Relaxed structures: amorphous Si81Al10B9 oxynitride with 75% N

A learned potential made each cell by melting and quenching, and DFT then relaxed it at 0 K.

A cell of the glass, with its volume free (Al4B4N44O14Si34), relaxed in r2SCAN+rVV10:
100
Lattice="10.3825 0 0 0 10.3825 0 0 0 10.3825" pbc="T T T"
N 0.692 8.695 0.024
B 9.628 8.683 0.027
Si 7.259 4.059 0.117
O 4.824 0.732 0.216
N 9.19 1.539 0.223
Si 9.98 3.044 0.197
N 2.576 2.044 0.537
Si 2.268 3.729 0.469
N 8.833 4.246 0.756
N 10.298 6.468 1.056
N 0.733 3.763 1.251
O 9.086 9.308 1.251
Si 8.451 0.586 1.397
O 6.316 3.412 1.353
Si 3.862 6.108 1.369
Si 1.096 7.656 1.38
N 4.676 8.972 1.5
B 2.166 1.316 1.622
Si 5.348 0.193 1.699
N 6.938 0.287 1.731
N 3.176 4.566 1.659
N 2.764 7.415 1.72
Si 9.981 5.012 1.881
B 3.672 8.473 2.351
O 5.032 6.285 2.51
N 1.805 0.52 2.566
O 4.781 1.448 2.634
Si 5.821 2.734 2.814
N 9.358 0.656 2.9
N 0.626 8.469 2.947
Si 9.546 9.36 2.865
Si 3.098 4.077 3.413
N 9.68 5.4 3.553
Si 1.837 9.619 3.607
N 4.802 3.877 3.715
N 3.438 9.032 3.656
O 7.06 5.205 3.787
Si 5.47 5.473 3.845
N 7.075 2.157 3.886
O 8.705 8.496 3.978
Si 8.706 1.62 4.115
O 2.616 5.415 4.223
N 2.053 2.972 4.288
Al 10.1 7.116 4.367
O 9.612 2.912 4.491
Si 8.346 5.217 4.741
N 5.982 9.905 5
O 5.241 6.439 5.131
Si 4.297 9.637 5.064
Si 6.641 1.139 5.237
O 1.438 9.751 5.214
Si 0.608 3.17 5.286
Al 7.612 9.058 5.32
N 8.33 0.569 5.436
N 1.21 7.182 5.439
N 3.819 0.856 5.553
Si 2.62 2.042 5.642
Si 1.956 5.732 5.706
N 8.867 6.57 5.698
Si 1.939 8.48 6.191
N 3.704 8.452 6.228
N 1.042 1.898 6.33
N 0.685 4.597 6.393
N 8.009 4.355 6.469
Si 4.465 6.925 6.498
N 6.202 2.156 6.562
B 8.608 0.128 6.844
N 3.488 2.985 6.805
Si 4.597 1.697 6.895
Si 9.277 5.482 6.937
N 3.226 5.77 6.864
N 7.962 9.249 7.102
Si 6.785 3.55 7.485
O 5.604 6.878 7.671
O 1.377 8.459 7.715
N 9.288 0.999 7.772
Si 3.626 4.347 7.805
Si 0.515 1.53 7.929
N 5.301 4.39 8.236
N 4.501 0.899 8.306
Si 0.801 4.453 8.337
N 9.951 5.637 8.48
N 1.582 0.521 8.748
Si 7.491 9.012 8.76
N 0.17 2.972 8.915
N 7.462 3.052 9.033
Si 5.666 5.921 9.033
Si 8.341 1.573 9.077
N 2.401 4.382 9.128
Si 1.616 9.259 9.092
N 7.301 0.303 9.224
Si 5.656 0.203 9.262
N 5.794 8.86 9.258
N 8.691 8.115 9.548
Al 3.194 0.912 9.585
O 3.183 9.168 9.68
N 7.115 5.667 9.869
Al 8.958 6.271 9.947
N 4.47 6.569 10.179
Si 4.54 8.308 10.241

A cell of the glass, with its volume free (Al4B4N42O15Si33), relaxed in r2SCAN+rVV10:
98
Lattice="10.3018 0 0 0 10.3018 0 0 0 10.3018" pbc="T T T"
N 8.001 9.205 0.013
Si 5.082 8.123 0.155
N 5.199 9.753 0.155
Al 6.91 0.282 0.329
Si 9.512 5.981 0.342
N 1.366 1.08 0.571
N 9.94 7.617 0.712
B 9.127 8.815 0.741
Si 1.901 4.766 0.984
Si 10.084 0.884 1.129
O 8.09 5.772 1.164
N 4.084 1.694 1.258
Si 6.927 4.674 1.424
N 0.297 5.241 1.427
Si 3.188 7.29 1.613
Si 2.449 1.845 1.688
O 1.964 3.357 1.738
O 7.567 3.208 1.782
N 9.755 9.669 1.778
O 4.85 7.742 1.947
O 6.895 0.866 2.017
N 2.763 5.777 2.144
N 2.166 8.556 2.116
Si 0.417 8.309 2.151
O 9.601 1.883 2.306
Al 5.185 1.237 2.727
Si 8.031 1.9 2.694
B 5.355 8.754 2.876
N 6.302 5.065 3.009
Si 0.032 5.721 3.033
N 2.193 1.05 3.182
Si 2.864 9.74 3.166
N 4.553 9.849 3.156
O 6.605 8.552 3.339
B 2.627 5.107 3.48
N 10.231 7.403 3.565
Si 5.081 4.188 3.938
N 9.298 4.722 3.933
N 5.659 2.563 3.978
N 3.486 4.255 4.029
O 1.285 5.242 4.106
Si 7.651 5.106 4.16
N 7.87 1.514 4.392
B 6.9 2.563 4.671
O 7.598 6.617 4.718
N 2.25 9.462 4.699
Si 1.679 0.779 4.825
Si 7.078 8.138 4.844
N 7.333 3.846 5.323
Si 9.836 7.848 5.31
N 8.509 9.067 5.29
Si 0.046 4.862 5.379
N 0.123 1.199 5.454
Si 8.797 0.604 5.602
O 5.268 5.195 5.632
O 3.138 6.986 5.666
N 5.663 7.94 5.864
Si 2.404 8.44 6.038
N 2.44 1.546 6.214
N 9.682 6.23 6.182
Si 4.593 6.586 6.299
N 0.717 8.505 6.387
N 5.174 0.616 6.593
N 0.668 3.926 6.637
Si 6.465 4.422 6.633
Si 0.91 2.222 6.687
Si 5.244 9.243 6.89
N 3.502 9.179 7.142
Si 3.554 0.674 7.158
N 8.272 1.118 7.212
Al 6.446 1.418 7.545
N 5.911 3.238 7.639
N 7.134 5.679 7.611
Si 8.811 6.178 7.722
N 4.439 6.13 7.989
O 6.539 9.253 7.952
Si 0.478 8.184 8.077
N 1.563 6.858 8.227
N 8.981 7.836 8.183
N 0.501 1.816 8.305
Al 0.93 5.019 8.307
Si 9.101 1.781 8.595
N 3.232 1.025 8.851
Si 5.947 5.86 8.909
Si 7.544 8.389 8.94
O 0.955 9.524 8.914
O 8.2 3.093 8.995
N 9.586 5.382 9.044
Si 2.977 6.351 8.999
Si 1.549 0.742 9.216
Si 6.566 3.208 9.217
N 6.094 1.576 9.531
N 2.3 4.862 9.645
N 6.348 7.308 9.667
Si 4.492 0.959 10.066
O 9.06 1.14 10.147
N 6.102 4.572 10.155
N 3.594 7.316 10.263

A cell of the glass, with its volume free (Al4B3N43O14Si34), relaxed in r2SCAN+rVV10:
98
Lattice="10.3321 0 0 0 10.3321 0 0 0 10.3321" pbc="T T T"
N 1.493 7.974 0.182
O 4.66 9.456 0.282
N 8.398 2.292 0.409
N 0.748 2.901 0.567
Si 9.52 3.563 0.614
O 9.671 9.542 0.595
N 7.284 0.08 0.705
N 6.684 5.721 0.724
Si 8.184 8.781 0.693
Si 3.597 5.74 1.344
N 4.703 6.998 1.384
Si 5.777 9.679 1.437
N 2.424 1.389 1.61
Si 8.346 1.29 1.785
N 6.907 8.319 1.828
Si 1.684 7.816 1.902
N 2.127 6.17 2.095
Si 6.227 6.712 2.12
Si 1.014 2.217 2.177
O 9.153 4.025 2.178
N 3.916 4.349 2.246
O 2.823 8.948 2.295
N 9.973 1.151 2.376
N 4.828 0.327 2.587
Si 3.004 0.185 2.652
N 0.391 8.369 2.875
O 7.23 1.511 2.952
Si 2.42 4.768 3.127
N 1.221 3.611 3.157
Si 0.155 10.101 3.28
Si 10.037 4.391 3.505
Si 5.714 1.452 3.56
N 6.04 5.837 3.618
Si 4.819 4.566 3.714
N 1.643 0.474 3.94
N 10.183 6.013 3.909
B 10.281 7.429 3.898
O 9.038 9.941 3.974
N 5.408 3.045 4.246
N 3.329 5.054 4.558
N 7.127 8.091 4.667
O 9.64 3.52 4.819
Si 6.859 6.449 5.042
N 5.547 0.746 5.14
Si 8.556 8.893 5.1
N 9.903 7.892 5.279
Al 6.078 9.342 5.428
Si 1.389 0.894 5.7
N 8.158 5.608 5.718
Si 5.78 2.37 5.831
Si 9.795 6.217 5.805
O 0.92 5.143 5.98
Si 2.54 5.51 5.992
N 1.917 2.564 6.08
O 2.464 7.133 6.061
O 4.505 8.85 6.067
N 7.811 10.102 6.145
N 10.091 1.39 6.187
Si 0.223 3.138 6.162
O 5.79 6.516 6.338
N 2.373 10.083 6.449
Al 4.135 0.394 6.492
N 7.311 2.638 6.518
B 3.135 3.099 6.624
Si 8.448 1.311 6.718
Si 2.971 8.512 6.714
N 4.352 2.295 6.825
Al 7.972 4.329 7.067
N 3.235 4.478 7.183
B 7.746 9.697 7.545
N 9.748 3.74 7.562
N 9.848 6.465 7.628
N 7.732 8.247 7.637
Si 6.554 6.933 7.74
N 4.77 0.057 8.186
N 8.062 0.563 8.323
N 7.172 5.488 8.408
Si 9.194 7.78 8.409
N 3.072 8.142 8.412
Si 10.267 5.066 8.508
O 10.301 8.98 8.466
Al 4.601 1.815 8.683
Si 2.921 4.389 8.872
N 1.54 5.415 9.012
N 5.575 7.597 8.982
Si 4.522 8.988 9.039
N 3.087 2.739 9.349
Si 2.298 6.935 9.372
O 6.07 2.182 9.498
O 1.453 0.427 9.675
Si 7.416 1.345 9.713
N 3.746 5.643 9.895
Si 7.939 5.819 9.926
Si 0.632 9.377 9.895
N 9.349 4.903 9.971
N 8.55 7.466 10.005
Si 5.342 6.43 10.175
Si 1.974 1.867 10.313

A cell of the glass, with its volume free (Al4B4N44O14Si34), relaxed in r2SCAN+rVV10:
100
Lattice="10.382 0 0 0 10.382 0 0 0 10.382" pbc="T T T"
N 7.232 3.385 0.064
Si 1.799 6.52 0.357
N 9.217 9.463 0.522
N 5.697 5.85 0.624
Si 6.746 7.311 0.582
Si 8.678 0.68 0.725
Si 6.24 2.029 0.705
N 3.201 7.281 1.026
Al 4.044 8.864 0.994
Si 1.061 1.562 1.133
Si 6.408 4.364 1.142
Si 4.013 5.743 1.077
N 5.876 8.652 1.056
O 1.459 3.119 1.401
N 7.08 0.748 1.486
N 5.275 3.036 1.626
N 8.145 7.194 1.61
N 0.965 5.817 1.738
N 9.856 1.444 1.754
Si 9.199 8.512 1.935
O 2.02 0.594 1.951
O 0.461 8.286 2.136
Si 6.013 9.913 2.228
N 4.339 10.1 2.327
Si 0.93 4.267 2.419
N 7.183 4.649 2.566
N 4.11 4.998 2.783
Si 0.994 7.001 2.956
Si 3.145 0.504 3.137
Al 7.543 6.337 3.092
Si 4.759 3.345 3.219
N 9.849 3.828 3.229
Si 9.729 2.119 3.327
N 8.871 9.097 3.556
N 3.567 2.112 3.666
N 2.488 7.182 3.792
N 1.856 4.307 3.9
B 7.049 4.306 3.914
O 8.368 1.518 3.957
Si 3.067 5.561 4.016
N 6.36 9.88 3.959
N 10.194 6.607 4.133
N 6.328 7.077 4.245
Si 7.944 10.367 4.314
N 0.705 1.614 4.445
N 2.241 9.947 4.39
Si 2.233 2.734 4.508
N 6.018 3.529 4.545
Si 9.646 4.932 4.605
N 7.958 5.204 4.711
B 0.973 0.076 4.786
Si 9.595 8.105 4.832
Si 5.821 8.519 4.887
Si 2.678 8.36 5.063
N 0.086 9.511 5.537
O 3.376 5.532 5.642
N 4.274 8.637 5.647
Si 7.122 6.473 5.708
O 8.027 0.002 5.947
O 8.589 7.397 5.878
N 10.048 4.131 6.042
N 2.368 2.696 6.165
Al 0.55 2.54 6.296
Si 6.306 3.709 6.344
N 1.937 7.455 6.43
B 2.45 6.075 6.515
O 6.282 5.328 6.611
N 6.43 7.887 6.66
Si 9.448 10.195 6.782
O 5.064 2.862 6.94
N 10.25 1.209 7.303
Si 3.55 2.433 7.298
Si 4.845 8.389 7.256
N 7.706 3.224 7.473
Si 9.305 4.221 7.57
O 2.066 5.446 7.67
N 3.564 0.824 7.905
Si 7.27 8.657 8.046
N 8.908 9.171 8.036
Si 2.01 7.84 8.125
N 8.947 5.675 8.247
N 5.76 9.51 8.229
O 3.682 7.834 8.282
O 1.51 9.447 8.319
N 0.323 3.533 8.579
O 3.106 3.193 8.658
B 8.086 6.403 8.828
Si 4.901 0.372 8.9
Si 10.281 1.859 8.87
Si 2.001 4.33 8.888
Si 2.377 0.275 9.012
Si 7.393 2.483 9.004
N 7.296 7.413 9.299
Al 10.037 8.721 9.434
N 5.907 1.571 9.456
N 1.003 7.382 9.484
N 8.751 1.501 9.561
N 1.177 1.158 9.846
O 3.654 10.078 10
N 2.701 5.152 10.234

A cell of the glass, with its volume free (Al5B4N43O15Si33), relaxed in r2SCAN+rVV10:
100
Lattice="10.2426 0 0 0 10.2426 0 0 0 10.2426" pbc="T T T"
N 5.563 5.82 0.175
Si 4.059 2.792 0.32
Si 4.296 7.088 0.29
N 5.221 8.56 0.362
B 6.776 2.077 0.581
Al 7.335 6.37 0.721
N 5.67 3.037 0.805
Si 1.66 7.907 0.835
Si 9.181 7.942 0.785
O 3.114 3.962 0.901
Si 2.054 0.897 1.115
N 3.826 1.186 1.081
N 2.934 6.766 1.225
N 8.011 2.143 1.341
Si 8.723 3.689 1.394
Si 5.845 4.576 1.493
N 7.499 4.822 1.608
N 1.971 9.462 1.657
N 0.301 7.403 1.758
N 7.779 7.755 1.893
Si 3.074 5.223 1.977
Al 6.125 8.763 1.999
N 1.404 1.855 2.415
N 6.292 0.287 2.545
Si 4.709 0.975 2.609
N 4.679 5.196 2.628
Si 7.77 1.182 2.746
N 9.587 3.634 2.856
N 1.674 4.992 2.927
Si 0.992 3.433 3.077
N 9.252 0.311 3.209
Si 0.762 6.574 3.263
N 5.237 7.995 3.42
Si 2.365 9.179 3.384
O 3.84 10.06 3.444
O 4.694 2.266 3.548
Si 8.068 7.123 3.588
Si 0.541 1.023 3.709
Si 5.188 6.374 3.843
N 6.845 5.989 4.041
N 2.05 7.542 3.978
N 7.599 2.158 4.138
N 9.562 6.457 4.175
O 8.068 8.617 4.279
B 8.853 9.707 4.34
Si 8.975 3.102 4.376
N 1.495 10.155 4.498
N 0.571 2.565 4.73
Al 5.899 2.336 4.825
Al 4.97 9.224 4.79
N 4.218 6.203 5.305
Si 7.09 4.99 5.43
O 5.601 0.709 5.634
N 5.747 3.956 5.639
N 8.582 4.157 5.558
Si 2.91 7.31 5.552
O 9.294 10.135 5.558
O 0.774 5.179 5.785
N 3.419 8.913 5.834
Si 9.434 5.624 5.85
Si 2.105 10.003 6.15
Si 1.697 2.768 6.18
O 6.429 8.744 6.176
Si 4.361 4.737 6.265
N 2.82 4.044 6.391
N 7.845 6.243 6.369
B 9.74 9.335 6.576
N 2.469 1.326 6.738
O 2.109 6.841 6.965
Si 6.141 10.182 6.982
Si 7.481 7.695 7.054
N 0.794 9.511 7.186
Si 1.494 5.039 7.339
N 9.051 8.34 7.344
O 7.54 0.263 7.691
O 4.893 5.062 7.803
O 9.945 5.41 7.77
N 1.093 3.156 7.878
N 4.944 9.874 8.113
N 6.396 7.347 8.327
Si 2.455 1.978 8.379
B 2.379 6.934 8.568
Si 0.061 8.696 8.572
Si 6.067 5.679 8.683
O 7.457 4.804 8.765
O 2.095 5.535 8.798
Si 5.09 8.369 8.803
O 9.164 1.625 8.882
N 3.745 7.375 8.941
N 3.998 2.25 8.969
Si 9.047 5.234 9.139
Si 8.129 0.434 9.25
Si 0.136 2.588 9.28
N 1.326 7.879 9.376
Al 4.905 0.657 9.594
N 1.477 1.54 9.824
N 9.214 9.359 9.892
N 6.659 0.964 9.973
N 8.803 6.663 9.968
N 9.68 3.929 10.153

A cell of the glass, with its volume free (Al4B3N43O14Si34), relaxed in r2SCAN+rVV10:
98
Lattice="10.2646 0 0 0 10.2646 0 0 0 10.2646" pbc="T T T"
N 2.928 1.449 0.004
Si 1.437 2.255 0.073
Si 6.454 0.405 0.426
Si 1.986 8.193 0.503
N 10.195 1.626 0.571
N 8.313 7.71 0.569
N 1.646 3.783 0.76
N 6.617 4.961 0.807
Si 0.655 5.237 0.804
N 1.817 6.539 1.071
N 8.072 0.268 1.235
N 0.608 9.125 1.173
N 5.049 0.382 1.435
Si 9.109 8.995 1.424
Si 3.831 1.602 1.464
N 4.118 3.334 1.472
Al 7.923 6.197 1.631
B 2.741 3.825 1.715
N 3.061 8.927 1.685
B 4.488 9.311 1.702
Si 9.221 1.429 1.937
Si 5.303 4.516 1.895
N 9.602 5.407 1.935
O 5.536 8.441 1.986
N 4.515 6.024 2.279
Si 1.6 10.036 2.4
Si 2.817 6.264 2.51
N 2.704 1.19 2.639
N 8.635 2.876 2.609
N 2.453 4.612 2.84
N 0.044 0.702 3.003
O 8.978 8.575 3.015
O 6.074 3.829 3.138
Si 9.514 4.271 3.148
Si 5.437 7.205 3.06
N 7.006 6.536 3.292
Si 7.335 3.049 3.721
O 1.716 9.703 4.143
N 2.474 6.62 4.256
Al 3.008 0.749 4.393
N 0.444 4.245 4.365
Si 2.02 4.915 4.415
N 6.977 1.635 4.473
N 4.617 7.902 4.462
Si 0.407 0.65 4.634
N 8.271 4.32 4.631
Si 8.642 8.599 4.568
Si 7.577 5.956 4.792
O 7.132 9.318 4.832
B 3.305 7.493 5.126
N 4.64 0.422 5.171
O 1.667 1.623 5.266
O 9.46 1.912 5.318
N 8.797 7.083 5.275
Si 5.449 9.163 5.253
Al 8.052 0.766 5.642
Si 5.686 1.748 5.573
Si 9.765 3.546 5.579
N 9.569 9.782 5.588
O 2.724 4.252 5.688
N 5.294 3.297 5.813
N 6.489 5.956 6.132
N 3.002 7.903 6.544
Si 5.697 4.544 6.75
Si 9.212 7.065 6.946
N 5.689 8.685 6.877
N 0.281 3.399 7.043
N 6.706 1.107 7.077
Al 1.623 1.96 7.117
N 1.635 0.043 7.244
Si 0.167 9.504 7.211
Si 3.048 4.376 7.281
O 9.276 5.493 7.276
Si 6.469 7.235 7.28
N 0.372 7.821 7.364
O 4.395 5.251 7.487
Si 1.946 7.164 7.728
Si 2.95 9.324 7.722
N 8.02 7.875 7.782
N 3.178 2.78 7.872
N 1.824 5.476 7.871
Si 0.264 4.768 8.04
Si 5.835 10.002 7.966
N 4.195 0.151 8.139
N 6.563 4.016 8.206
Si 6.845 2.332 8.425
O 9.487 10.233 8.375
O 0.844 1.986 8.796
Si 3.975 1.666 8.936
O 8.36 2.226 8.963
N 6.238 6.727 8.952
N 2.449 8.206 9.05
Si 9.652 1.325 9.265
Si 6.423 5.155 9.449
Si 7.434 7.992 9.425
N 6.6 9.496 9.427
N 5.739 1.739 9.573
O 10.145 5.038 9.612
